Relaxed structures: P-4m2 AlInAs2(100) [zincblende (110)] on Cmcm Gd3NbO7(100)

3 cells of AlInAs2(100) on 1 of Gd3NbO7(100), with [011] along [001]; the film is strained by +4.4% and +3.5% in the plane and −2.3% along its normal. The learned potential PET-MAD placed the film on the substrate, for up to three pairs of terminations. DFT then relaxed up to 6 Å on each side of the interface, with the rest of the substrate held and the rest of the film rigid, and the same atoms of each slab alone.

The strained slab of P-4m2 AlInAs2(100) [zincblende (110)] alone (18 Al, 36 As and 18 In atoms), relaxed in r2SCAN+rVV10:
72
Lattice="7.5122 0 0 0 10.5427 0 0 0 35.84" pbc="T T F"
As 5.884 2.349 6.599
As 3.38 5.863 6.599
As 0.876 9.378 6.599
Al 3.768 3.494 7.323
Al 1.264 7.008 7.324
Al 6.272 10.523 7.323
In 7.18 3.248 8.745
In 4.676 6.763 8.745
In 2.172 10.277 8.745
As 2.22 2.41 8.883
As 7.228 5.924 8.883
As 4.724 9.438 8.883
As 5.816 2.303 10.849
As 3.312 5.816 10.849
As 0.808 9.331 10.849
Al 3.435 3.265 10.899
Al 0.931 6.779 10.899
Al 5.939 10.294 10.899
As 2.241 2.435 12.904
In 7.191 3.262 12.906
As 7.249 5.949 12.904
In 4.686 6.776 12.906
As 4.745 9.464 12.904
In 2.182 10.29 12.906
As 5.785 2.281 14.927
Al 3.428 3.26 14.925
As 3.281 5.796 14.927
Al 0.924 6.774 14.925
As 0.777 9.31 14.927
Al 5.932 10.289 14.925
As 2.241 2.435 16.947
In 7.191 3.262 16.95
As 7.249 5.949 16.947
In 4.686 6.776 16.95
As 4.745 9.464 16.947
In 2.182 10.29 16.95
As 5.785 2.281 18.971
Al 3.428 3.26 18.969
As 3.281 5.796 18.971
Al 0.924 6.774 18.969
As 0.777 9.31 18.971
Al 5.932 10.289 18.969
As 2.241 2.435 20.991
In 7.191 3.262 20.993
As 7.249 5.949 20.991
In 4.686 6.776 20.993
As 4.745 9.464 20.991
In 2.182 10.29 20.993
As 5.785 2.281 23.015
Al 3.428 3.26 23.013
As 3.281 5.796 23.015
Al 0.924 6.774 23.013
As 0.777 9.31 23.015
Al 5.932 10.289 23.013
As 2.264 2.449 25.042
In 7.2 3.268 25.013
As 7.272 5.963 25.042
In 4.696 6.782 25.013
As 4.769 9.477 25.042
In 2.192 10.296 25.013
As 5.787 2.285 27.084
Al 3.434 3.267 27.116
As 3.283 5.8 27.084
Al 0.93 6.782 27.116
As 0.778 9.314 27.084
Al 5.938 10.296 27.116
In 0.043 3.512 28.577
In 5.052 7.026 28.577
In 2.547 10.54 28.577
As 2.384 2.53 29.216
As 7.392 6.044 29.216
As 4.888 9.559 29.216

The interface (18 Al, 36 As, 30 Gd, 18 In, 10 Nb and 70 O atoms), relaxed in r2SCAN+rVV10:
182
Lattice="7.5122 0 0 0 10.5427 0 0 0 56" pbc="T T F"
Gd 1.875 3.152 7.345
Gd 5.632 7.391 7.346
O 3.874 3.9 7.55
O 7.394 3.902 7.548
O 0.123 6.66 7.568
O 3.631 6.656 7.566
O 1.874 1.576 8.667
O 5.633 8.964 8.668
Nb 0.005 5.275 8.852
Nb 3.759 5.271 8.851
O 1.88 4.631 9.001
O 5.636 5.907 8.997
O 5.634 1.145 9.192
O 1.879 9.396 9.195
Gd 3.755 0.001 9.323
Gd 0 10.541 9.323
O 3.944 3.967 10.449
O 7.324 3.966 10.447
O 0.185 6.569 10.458
O 3.57 6.57 10.456
Gd 1.878 2.901 10.682
Gd 5.634 7.641 10.684
Gd 5.635 2.582 10.837
Gd 1.879 7.958 10.838
O 0.342 1.282 11.176
O 3.411 1.282 11.177
O 4.099 9.261 11.177
O 7.168 9.26 11.178
Nb 0 0 12.643
Nb 3.756 0 12.643
O 5.634 0.698 12.643
O 5.634 3.838 12.643
O 1.878 3.906 12.643
Gd 0 5.271 12.643
Gd 3.756 5.271 12.643
O 5.634 6.637 12.643
O 1.878 6.705 12.643
O 1.878 9.845 12.643
O 0.239 1.304 14.102
O 3.517 1.304 14.102
O 3.995 9.238 14.102
O 7.274 9.238 14.102
Gd 5.634 2.444 14.367
Gd 1.878 8.098 14.367
Gd 1.878 2.827 14.633
Gd 5.634 7.716 14.633
O 3.995 3.967 14.898
O 7.274 3.967 14.898
O 0.239 6.576 14.898
O 3.517 6.576 14.898
Gd 0 0 16.357
Gd 3.756 0 16.357
O 1.878 1.433 16.357
O 5.634 1.366 16.357
O 1.878 4.574 16.357
Nb 0 5.271 16.357
Nb 3.756 5.271 16.357
O 5.634 5.969 16.357
O 5.634 9.11 16.357
O 1.878 9.177 16.357
O 3.995 3.967 17.817
O 7.274 3.967 17.817
O 0.239 6.576 17.817
O 3.517 6.576 17.817
Gd 1.878 2.827 18.082
Gd 5.634 7.716 18.082
Gd 5.634 2.444 18.347
Gd 1.878 8.098 18.347
O 0.239 1.304 18.613
O 3.517 1.304 18.613
O 3.995 9.238 18.613
O 7.274 9.238 18.613
O 5.62 3.852 20.043
Gd 3.764 5.272 20
Gd 7.502 5.274 20.043
O 1.883 6.676 20.04
Nb 0.01 0 20.061
O 5.636 0.738 20.089
O 1.894 3.885 20.061
O 5.617 6.674 20.095
O 1.877 9.818 20.09
Nb 3.776 10.541 20.069
O 0.304 1.285 21.527
O 4.083 9.283 21.533
O 3.466 1.298 21.562
O 7.191 9.264 21.551
Gd 5.67 2.473 21.831
Gd 1.854 8.075 21.8
Gd 1.87 2.835 22.052
O 7.364 4.021 22.138
Gd 5.608 7.73 22.136
O 3.959 4.03 22.24
O 0.143 6.554 22.234
O 3.533 6.614 22.31
O 1.919 9.383 23.472
Gd 3.716 0.1 23.643
O 5.654 1.189 23.568
Gd 7.5 10.477 23.621
Nb 3.672 5.261 23.693
Nb 7.427 5.261 23.669
O 1.847 4.519 23.807
O 5.594 5.982 23.851
O 1.791 1.588 24.007
O 5.681 8.932 24.123
O 7.036 3.595 24.797
O 4.132 3.937 25.014
O 0.609 6.475 24.974
O 3.392 6.652 25.254
Gd 1.737 3.014 25.553
Gd 5.494 7.432 25.736
Al 5.614 3.52 25.921
Al 1.87 6.915 26.15
As 1.323 9.275 26.483
As 4.074 1.612 26.691
As 6.554 5.258 27.238
Al 3.439 10.009 27.374
As 7.502 1.963 28.43
As 2.264 5.434 28.387
As 5.037 8.732 28.685
In 0.053 9.886 28.729
In 2.545 2.659 28.776
In 4.785 5.974 28.902
Al 6.425 2.693 30.574
Al 1.262 6.177 30.585
As 4.029 1.726 30.704
As 1.427 8.718 30.662
Al 3.78 9.714 30.684
As 6.441 5.203 30.778
As 7.484 1.858 32.691
In 2.534 2.685 32.694
As 2.476 5.372 32.691
In 5.038 6.199 32.694
As 4.98 8.887 32.691
In 0.03 9.713 32.694
As 3.94 1.705 34.715
Al 6.297 2.683 34.713
As 6.444 5.219 34.715
Al 1.289 6.197 34.713
As 1.436 8.733 34.715
Al 3.793 9.712 34.713
As 7.484 1.858 36.735
In 2.534 2.685 36.738
As 2.476 5.372 36.735
In 5.038 6.199 36.738
As 4.98 8.887 36.735
In 0.03 9.713 36.738
As 3.94 1.705 38.759
Al 6.297 2.683 38.757
As 6.444 5.219 38.759
Al 1.289 6.197 38.757
As 1.436 8.733 38.759
Al 3.793 9.712 38.757
As 7.484 1.858 40.779
In 2.534 2.685 40.781
As 2.476 5.372 40.779
In 5.038 6.199 40.781
As 4.98 8.887 40.779
In 0.03 9.713 40.781
As 3.94 1.705 42.802
Al 6.297 2.683 42.801
As 6.444 5.219 42.802
Al 1.289 6.197 42.801
As 1.436 8.733 42.802
Al 3.793 9.712 42.801
As 7.46 1.872 44.83
In 2.525 2.691 44.801
As 2.452 5.386 44.83
In 5.029 6.205 44.801
As 4.956 8.9 44.83
In 0.021 9.72 44.801
As 3.938 1.709 46.872
Al 6.291 2.69 46.904
As 6.442 5.223 46.872
Al 1.282 6.205 46.904
As 1.434 8.737 46.872
Al 3.787 9.719 46.904
In 2.169 2.935 48.364
In 4.673 6.449 48.364
In 7.177 9.964 48.364
As 7.341 1.953 49.004
As 2.333 5.468 49.004
As 4.837 8.982 49.004

The interface (18 Al, 36 As, 30 Gd, 18 In, 10 Nb and 70 O atoms), relaxed in r2SCAN+rVV10:
182
Lattice="7.5122 0 0 0 10.5427 0 0 0 56" pbc="T T F"
O 7.463 9.856 6.55
Gd 6.602 8.081 6.788
Gd 1.891 3.354 6.888
O 3.684 4.6 6.873
O 7.458 4.152 7.035
O 0.633 6.842 7.632
O 1.923 1.734 8.196
O 5.418 8.884 8.317
O 5.644 6.01 8.377
Gd 0.153 0.171 8.508
Nb 0.011 5.308 8.546
Nb 3.892 5.193 8.643
O 5.669 1.207 8.738
O 1.929 4.581 8.72
O 1.945 9.504 8.895
Gd 3.875 10.472 8.892
O 4.106 3.902 9.94
O 3.493 6.618 9.855
O 7.315 3.943 10.005
O 0.08 6.518 10.217
Gd 5.645 7.71 10.219
Gd 1.867 2.825 10.259
Gd 1.73 8.036 10.426
Gd 5.763 2.407 10.5
O 0.343 1.33 10.789
O 3.476 1.3 10.754
O 4.107 9.238 10.813
O 7.185 9.268 10.754
Nb 0 0 12.223
Nb 3.756 0 12.223
O 5.634 0.698 12.223
O 5.634 3.838 12.223
O 1.878 3.906 12.223
Gd 0 5.271 12.223
Gd 3.756 5.271 12.223
O 5.634 6.637 12.223
O 1.878 6.705 12.223
O 1.878 9.845 12.223
O 0.239 1.304 13.682
O 3.517 1.304 13.682
O 3.995 9.238 13.682
O 7.274 9.238 13.682
Gd 5.634 2.444 13.948
Gd 1.878 8.098 13.948
Gd 1.878 2.827 14.213
Gd 5.634 7.716 14.213
O 3.995 3.967 14.478
O 7.274 3.967 14.478
O 0.239 6.576 14.478
O 3.517 6.576 14.478
Gd 0 0 15.938
Gd 3.756 0 15.938
O 1.878 1.433 15.938
O 5.634 1.366 15.938
O 1.878 4.574 15.938
Nb 0 5.271 15.938
Nb 3.756 5.271 15.938
O 5.634 5.969 15.938
O 5.634 9.11 15.938
O 1.878 9.177 15.938
O 3.995 3.967 17.397
O 7.274 3.967 17.397
O 0.239 6.576 17.397
O 3.517 6.576 17.397
Gd 1.878 2.827 17.662
Gd 5.634 7.716 17.662
Gd 5.634 2.444 17.928
Gd 1.878 8.098 17.928
O 0.239 1.304 18.193
O 3.517 1.304 18.193
O 3.995 9.238 18.193
O 7.274 9.238 18.193
Gd 7.507 5.255 19.393
Nb 0 0.004 19.644
O 1.815 3.889 19.649
O 5.687 3.851 19.646
Nb 3.761 0.013 19.664
O 5.635 0.737 19.673
Gd 3.738 5.28 19.738
O 1.784 6.705 19.664
O 5.708 6.66 19.669
O 1.892 9.829 19.662
O 0.309 1.285 21.093
O 3.423 1.279 21.123
O 7.264 9.247 21.122
O 4.119 9.262 21.12
Gd 5.521 2.48 21.439
Gd 2.021 8.131 21.425
Gd 1.844 2.844 21.693
O 3.828 3.995 21.712
O 3.606 6.556 21.723
Gd 5.661 7.714 21.669
O 7.241 3.894 22.109
O 0.428 6.701 22.288
Gd 0.061 0.002 23.105
O 5.688 1.126 23.098
O 5.666 5.909 23.168
O 1.925 9.314 23.239
Nb 0.039 5.269 23.343
Nb 3.732 5.264 23.332
Gd 3.785 0.021 23.389
O 1.867 1.562 23.555
O 1.845 4.493 23.585
O 5.799 8.868 23.699
O 4.316 3.889 24.434
O 3.551 6.708 24.527
Gd 5.556 7.271 25.092
Gd 2.595 2.715 25.225
O 7.21 5.611 25.238
O 3.805 0.966 25.45
As 0.022 1.898 26.862
In 5.058 0.984 27.079
As 2.524 5.251 27.131
In 7.503 4.559 27.174
As 4.956 8.929 27.349
In 2.607 7.806 27.482
Al 1.103 1.141 28.97
As 3.508 2.029 29.011
As 0.939 9.095 29.032
As 5.957 5.524 29.081
Al 3.588 4.542 29.175
Al 6.136 8.034 29.232
In 4.894 1.066 31.083
As 7.48 1.861 31.086
In 7.401 4.544 31.105
In 2.386 8.105 31.106
As 2.44 5.414 31.175
As 4.95 8.923 31.193
Al 1.146 1.041 33.147
As 3.504 2.02 33.148
Al 3.65 4.555 33.147
As 6.008 5.534 33.148
Al 6.154 8.07 33.147
As 1 9.048 33.148
In 4.909 1.04 35.171
As 7.472 1.866 35.168
In 7.413 4.554 35.171
As 2.464 5.38 35.168
In 2.405 8.068 35.171
As 4.968 8.895 35.168
Al 1.146 1.041 37.19
As 3.504 2.02 37.192
Al 3.65 4.555 37.19
As 6.008 5.534 37.192
Al 6.154 8.07 37.19
As 1 9.048 37.192
In 4.909 1.04 39.215
As 7.472 1.866 39.212
In 7.413 4.554 39.215
As 2.464 5.38 39.212
In 2.405 8.068 39.215
As 4.968 8.895 39.212
Al 1.146 1.041 41.234
As 3.504 2.02 41.236
Al 3.65 4.555 41.234
As 6.008 5.534 41.236
Al 6.154 8.07 41.234
As 1 9.048 41.236
In 4.909 1.04 43.258
As 7.472 1.866 43.256
In 7.413 4.554 43.258
As 2.464 5.38 43.256
In 2.405 8.068 43.258
As 4.968 8.895 43.256
Al 1.155 1.031 45.257
As 3.522 2 45.303
Al 3.659 4.545 45.257
As 6.027 5.514 45.303
Al 6.164 8.059 45.257
As 1.018 9.029 45.303
As 7.446 1.883 47.263
As 2.438 5.397 47.263
As 4.941 8.912 47.263
In 4.894 1.045 47.402
In 7.399 4.56 47.402
In 2.39 8.074 47.402
Al 1.464 0.817 48.834
Al 3.968 4.331 48.834
Al 6.472 7.845 48.834
As 3.586 1.956 49.536
As 6.09 5.471 49.536
As 1.082 8.985 49.536

The strained slab of P-4m2 AlInAs2(100) [zincblende (110)] alone (18 Al, 36 As and 18 In atoms), relaxed in r2SCAN+rVV10:
72
Lattice="7.5122 0 0 0 10.5427 0 0 0 35.84" pbc="T T F"
As 0.129 1.733 6.625
As 2.633 5.247 6.625
As 5.138 8.761 6.625
In 5.3 0.749 7.251
In 0.292 4.264 7.251
In 2.796 7.778 7.252
Al 1.172 1.004 8.729
As 3.536 1.977 8.744
Al 3.676 4.518 8.729
As 6.04 5.492 8.744
Al 6.18 8.033 8.728
As 1.032 9.006 8.744
In 4.95 1.002 10.812
As 0.017 1.823 10.8
In 7.454 4.516 10.812
As 2.521 5.338 10.8
In 2.446 8.031 10.812
As 5.025 8.851 10.8
Al 1.187 1.002 12.826
As 3.545 1.981 12.828
Al 3.691 4.517 12.826
As 6.049 5.495 12.828
Al 6.195 8.031 12.826
As 1.04 9.01 12.828
As 0 1.827 14.848
As 2.505 5.342 14.848
As 5.008 8.856 14.848
In 4.95 1.001 14.851
In 7.454 4.515 14.851
In 2.446 8.029 14.851
Al 1.187 1.002 16.87
As 3.545 1.981 16.872
Al 3.691 4.517 16.87
As 6.049 5.495 16.872
Al 6.195 8.031 16.87
As 1.04 9.01 16.872
In 4.95 1.001 18.895
As 0 1.827 18.892
In 7.454 4.515 18.895
As 2.505 5.342 18.892
In 2.446 8.029 18.895
As 5.008 8.856 18.892
Al 1.187 1.002 20.914
As 3.545 1.981 20.916
Al 3.691 4.517 20.914
As 6.049 5.495 20.916
Al 6.195 8.031 20.914
As 1.04 9.01 20.916
In 4.95 1.001 22.938
As 0 1.827 22.936
In 7.454 4.515 22.938
As 2.505 5.342 22.936
In 2.446 8.029 22.938
As 5.008 8.856 22.936
Al 1.196 0.992 24.937
Al 3.7 4.506 24.937
Al 6.205 8.02 24.937
As 3.563 1.962 24.983
As 6.067 5.476 24.983
As 1.059 8.99 24.983
As 7.487 1.844 26.943
As 2.478 5.359 26.943
As 4.982 8.873 26.943
In 4.935 1.007 27.082
In 7.439 4.521 27.082
In 2.431 8.035 27.082
Al 1.504 0.778 28.514
Al 4.009 4.292 28.514
Al 6.513 7.806 28.514
As 3.627 1.918 29.216
As 6.131 5.432 29.216
As 1.123 8.946 29.216
